Relaxed surfaces of Ir3Al5Bi4O18 (P2)

Miller indices refer to the conventional cell with roughly a = 8.3 Å, b = 6.0 Å, c = 7.8 Å, beta = 90.3°. A slab's termination, or an adsorbate's site, needn't be the most stable one. Unless it was free, the lattice is the bulk crystal's, which may come from another functional.

A (100) slab (10 Al, 8 Bi, 6 Ir and 36 O atoms), relaxed in r2SCAN with the first 28 atoms held:
60
Lattice="6.0225 0 0 0 7.9439 0 0 0 30.5464" pbc="T T F"
O 3.11 1.124 11.917
O 5.878 1.146 12.087
Ir 1.512 0.007 12.579
Al 4.403 0.007 12.579
O 3.194 3.979 12.579
O 5.878 6.812 13.071
O 3.11 6.834 13.241
Al 3.075 5.172 13.849
Bi 5.897 2.563 13.962
O 4.47 0.968 14.316
O 1.489 1.136 14.301
O 1.546 5.038 14.814
O 4.546 5.113 14.897
Bi 0.087 6.601 15.219
Al 2.981 1.152 15.327
O 3.045 2.8 15.938
O 0.026 2.718 16.111
O 2.84 0.01 16.627
Ir 1.563 3.982 16.627
Ir 4.526 3.982 16.627
O 0.026 5.246 17.143
O 3.045 5.164 17.317
Al 2.981 6.811 17.928
Bi 0.087 1.363 18.036
O 1.546 2.925 18.44
O 4.546 2.851 18.357
O 4.47 6.996 18.939
O 1.489 6.828 18.953
O 2.949 3.796 7.727
O 5.975 3.626 7.758
Ir 1.259 5.032 8.02
Ir 4.651 5.029 8.017
O 2.962 6.096 8.399
O 5.968 6.508 8.386
O 2.853 0.864 8.724
Al 2.932 2.545 8.934
Al 2.964 7.374 9.665
Bi 5.986 1.396 9.91
O 4.284 2.795 10.151
O 1.662 2.82 10.264
Bi 5.916 5.567 10.494
O 1.478 7.14 10.681
O 4.454 7.241 10.693
Al 3.021 2.766 11.446
Al 3.079 2.791 19.404
Bi 5.875 5.415 19.356
O 3.074 1.135 20.039
O 5.846 1.265 20.201
O 3.31 4.037 20.558
Ir 1.477 0.069 20.688
Al 4.352 0.032 20.796
O 5.888 6.864 21.151
O 3.016 6.831 21.26
Al 2.984 5.148 21.877
Bi 5.76 2.374 22.215
O 1.378 1.066 22.342
O 4.551 0.761 22.468
O 1.382 4.896 22.568
O 4.392 5.04 22.941
Bi 5.992 6.276 23.239

A (001) slab (20 Al, 16 Bi, 12 Ir and 72 O atoms), relaxed in r2SCAN with the first 54 atoms held:
120
Lattice="8.0972 0 0 0 12.0451 0 0 0 30.3479" pbc="T T F"
O 2.306 1.552 12.161
O 2.306 7.575 12.161
O 4.535 0.145 12.341
O 4.705 2.912 12.319
Al 1.295 3.042 12.345
O 2.32 4.534 12.329
O 4.535 6.167 12.341
O 4.705 8.935 12.319
Al 1.295 9.064 12.345
O 2.32 10.556 12.329
Bi 6.683 5.935 12.554
Bi 6.683 11.958 12.554
Bi 2.659 0.125 13.757
Bi 2.659 6.148 13.757
O 0.509 5.997 13.911
O 0.509 12.019 13.911
O 6.361 1.476 14.042
Al 5.313 2.948 13.982
O 0.683 2.978 13.992
O 6.361 7.499 14.042
O 0.683 9 13.992
Al 5.313 8.97 13.982
O 6.278 4.476 14.116
O 6.278 10.499 14.116
Ir 8.09 1.497 15.174
O 4.041 2.829 15.174
Ir 8.09 4.459 15.174
Ir 8.09 7.519 15.174
O 4.041 8.851 15.174
Ir 8.09 10.482 15.174
O 1.805 4.476 16.232
O 1.805 10.499 16.232
O 1.722 1.476 16.306
O 1.722 7.499 16.306
Al 2.77 2.948 16.366
O 7.4 2.978 16.356
O 7.573 5.997 16.437
Al 2.77 8.97 16.366
O 7.4 9 16.356
O 7.573 12.019 16.437
Bi 5.424 0.125 16.591
Bi 5.424 6.148 16.591
Bi 1.399 5.935 17.794
Bi 1.399 11.958 17.794
O 3.547 0.145 18.007
O 3.377 2.912 18.029
Al 6.788 3.042 18.003
O 5.762 4.534 18.019
O 3.547 6.167 18.007
O 3.377 8.935 18.029
Al 6.788 9.064 18.003
O 5.762 10.556 18.019
O 5.776 1.552 18.187
O 5.776 7.575 18.187
O 7.173 8.882 6.274
Ir 7.638 7.671 7.64
Ir 7.822 10.076 7.554
O 3.965 8.318 7.685
Bi 5.021 6.665 8.339
O 1.633 10.398 8.258
O 7.64 11.798 8.341
O 6.714 2.563 8.374
Bi 5.738 0.741 8.496
O 1.677 1.503 8.512
O 7.493 6.053 8.537
O 1.415 7.545 8.48
O 1.712 4.518 8.569
Al 2.591 8.895 8.557
Al 1.852 2.994 9.301
Bi 1.361 11.982 9.74
Bi 1.181 5.961 9.877
Al 6.778 3.033 10.045
O 3.535 0.095 10.091
O 3.418 2.908 10.147
O 3.5 6.16 10.093
Al 6.748 9.099 10.073
O 5.641 7.692 10.187
O 3.214 8.999 10.215
O 5.802 10.592 10.26
O 5.885 1.505 10.548
O 5.937 4.516 10.523
O 0.418 3.072 10.749
Al 4.066 1.572 11.202
Ir 4.072 4.515 11.222
Al 4.008 7.645 11.199
O 0.005 9.084 11.165
Ir 4.049 10.55 11.209
Al 4.074 1.623 19.149
Ir 4.033 4.527 19.139
Al 4.016 7.595 19.146
Ir 4.01 10.537 19.126
O 8.077 3.062 19.183
O 7.665 9.095 19.599
O 2.197 7.527 19.8
O 2.145 10.538 19.824
O 4.868 2.976 20.133
O 2.281 4.57 20.087
O 2.442 1.67 20.161
O 4.664 8.931 20.201
O 4.582 0.137 20.254
Al 1.335 3.077 20.275
O 4.547 6.118 20.256
Al 1.304 9.056 20.303
Bi 6.902 11.984 20.471
Bi 6.722 5.959 20.608
Al 6.231 9.016 21.047
O 0.59 0.03 21.811
Al 5.492 2.873 21.791
O 6.405 7.525 21.836
O 6.37 10.541 21.779
O 6.667 1.522 21.868
Bi 2.345 6.764 21.852
Bi 3.061 0.643 22.008
O 0.443 5.776 22.007
O 1.368 8.585 21.974
O 6.449 4.375 22.09
Ir 0.444 1.648 22.708
O 4.118 2.296 22.663
Ir 0.261 4.053 22.794
O 0.909 2.859 24.074

A (101) slab (10 Al, 8 Bi, 6 Ir and 36 O atoms), relaxed in r2SCAN with the first 24 atoms held:
60
Lattice="6.0225 0 0 0 11.3398 0 0 0 25.7414" pbc="T T F"
Al 2.981 1.512 11.235
Bi 5.897 3.474 11.287
O 3.194 5.453 11.33
O 2.84 11.123 11.33
Bi 5.897 7.432 11.372
Al 2.981 9.395 11.424
O 1.489 8.674 12.154
O 4.47 8.802 12.264
O 3.045 2.229 12.839
O 0.026 2.048 12.902
Al 3.075 5.381 13.071
Bi 0.087 11.064 13.281
O 1.546 4.598 13.651
O 5.878 7.085 13.697
O 4.546 4.591 13.762
O 3.11 6.979 13.832
Ir 1.563 2.564 14.166
Ir 4.526 2.564 14.166
Ir 1.512 8.234 14.166
Al 4.403 8.234 14.166
O 3.11 9.489 14.5
O 4.546 0.537 14.57
O 5.878 9.383 14.635
O 1.546 0.53 14.681
O 0.064 7.732 7.366
Bi 0.12 5.557 7.564
Al 3.091 11.069 7.932
O 3.134 1.436 7.973
O 5.836 1.496 7.98
O 1.591 10.268 7.985
O 4.575 10.262 8.059
Ir 1.469 2.606 8.426
Ir 1.753 8.219 8.403
Ir 4.428 8.232 8.43
Al 4.463 2.538 8.655
O 3.169 3.82 8.736
O 5.874 3.764 8.916
O 1.635 6.206 8.933
O 4.528 6.236 8.867
Bi 0.114 11.079 9.351
Al 3.107 5.401 9.579
O 6.001 8.86 9.725
O 3.069 8.672 9.814
O 4.476 2.021 10.412
O 1.537 2.291 10.468
Bi 0.212 5.518 15.279
Al 3.094 11.065 15.267
O 3.043 2.831 15.448
O 0.036 2.912 15.399
O 1.332 7.52 15.959
O 4.357 7.591 15.963
O 2.449 5.298 16.631
Al 2.828 6.98 16.775
O 3.478 10.724 16.919
Al 2.924 3.684 17.064
Bi 5.877 2.04 17.43
Bi 4.646 9.106 17.535
O 4.556 3.577 17.678
O 1.608 2.914 17.894
O 3.123 7.919 18.221

A (102) slab (15 Al, 12 Bi, 9 Ir and 54 O atoms), relaxed in r2SCAN with the first 30 atoms held:
90
Lattice="6.0225 0 0 0 18.0334 0 0 0 24.6374" pbc="T T F"
O 5.878 9.682 10.797
O 3.11 9.539 10.891
Bi 5.897 17.776 10.94
O 3.045 5.143 11.185
O 0.026 5.335 11.181
O 3.194 1.608 11.603
Bi 0.087 7.659 11.552
Ir 1.512 10.625 11.603
Al 4.403 10.625 11.603
Bi 0.087 13.59 11.654
O 0.026 15.914 12.025
O 3.045 16.106 12.022
Bi 5.897 3.473 12.266
O 3.11 11.711 12.315
O 5.878 11.568 12.409
Al 2.981 5.32 12.933
O 4.546 13.956 13.132
Al 3.075 0.992 13.234
O 4.47 9.487 13.23
O 1.546 13.914 13.235
O 1.489 4.406 13.399
O 2.84 6.99 13.387
O 1.489 9.574 13.374
Ir 1.563 16.007 13.387
Ir 4.526 16.007 13.387
O 1.546 0.066 13.538
O 4.47 4.493 13.544
Al 3.075 12.988 13.54
O 4.546 0.024 13.641
Al 2.981 8.66 13.84
O 3.38 17.017 7.067
Bi 4.214 6.531 7.422
Bi 1.561 14.815 7.427
O 0.26 16.578 7.38
O 3.403 12.39 7.808
Ir 1.876 17.738 8.044
Bi 0.129 2.759 8.11
O 3.347 8.225 8.094
O 0.013 13.66 8.063
Al 4.771 17.463 8.105
Bi 5.38 11.704 8.303
O 0.04 5.066 8.427
O 3.027 5.055 8.399
O 0.072 0.633 8.693
O 3.446 0.87 8.68
Al 2.874 12.657 9.454
O 2.554 14.466 9.512
O 1.625 3.05 9.585
O 4.621 3.152 9.591
O 4.545 16.612 9.699
Ir 1.559 5.176 9.8
Ir 4.539 5.198 9.82
Al 3.044 8.162 9.835
Al 3.159 2.105 9.93
O 1.623 17.076 9.895
O 1.534 7.227 10.02
O 1.408 11.873 10.003
O 4.409 12.011 10.181
O 4.477 7.185 10.265
Al 2.993 15.988 10.296
O 5.971 2.4 14.341
O 3.101 2.18 14.566
Bi 5.917 10.499 14.662
O 3.047 15.805 14.659
O 0.038 15.92 14.677
Bi 0.087 6.262 15.117
O 3.175 12.304 15.089
Ir 1.519 3.363 15.174
Al 4.579 3.241 15.309
Bi 0.13 0.41 15.481
O 3.023 9.1 15.566
O 5.922 4.37 15.921
O 3.205 4.274 16.01
Al 2.984 11.042 16.187
Bi 5.927 14.345 16.229
Al 3.01 1.263 16.395
O 4.614 1.871 16.541
O 4.527 6.759 16.51
Al 2.957 15.99 16.477
O 2.58 17.676 16.515
O 1.457 2.024 16.637
Al 3.083 5.86 16.558
O 1.584 6.66 16.646
O 1.367 10.721 16.71
Ir 1.396 8.749 16.829
Ir 4.623 8.79 16.88
O 4.498 10.728 16.959
O 1.614 15.049 17.026
O 4.562 15.62 17.037
O 0.006 8.593 18.063
